Relaxed crystal structures

U2RhSi3 (P6/mmm), relaxed in r2SCAN:
{"group": "P6/mmm", "cell": {"a": 8.132, "c": 4.059}, "sites": [["U", "1a", 0, 0, 0], ["U", "3f", 0.5, 0, 0], ["Rh", "2d", "1/3", "2/3", 0.5], ["Si", "6m", 0.1652, 0.3304, 0.5]]}
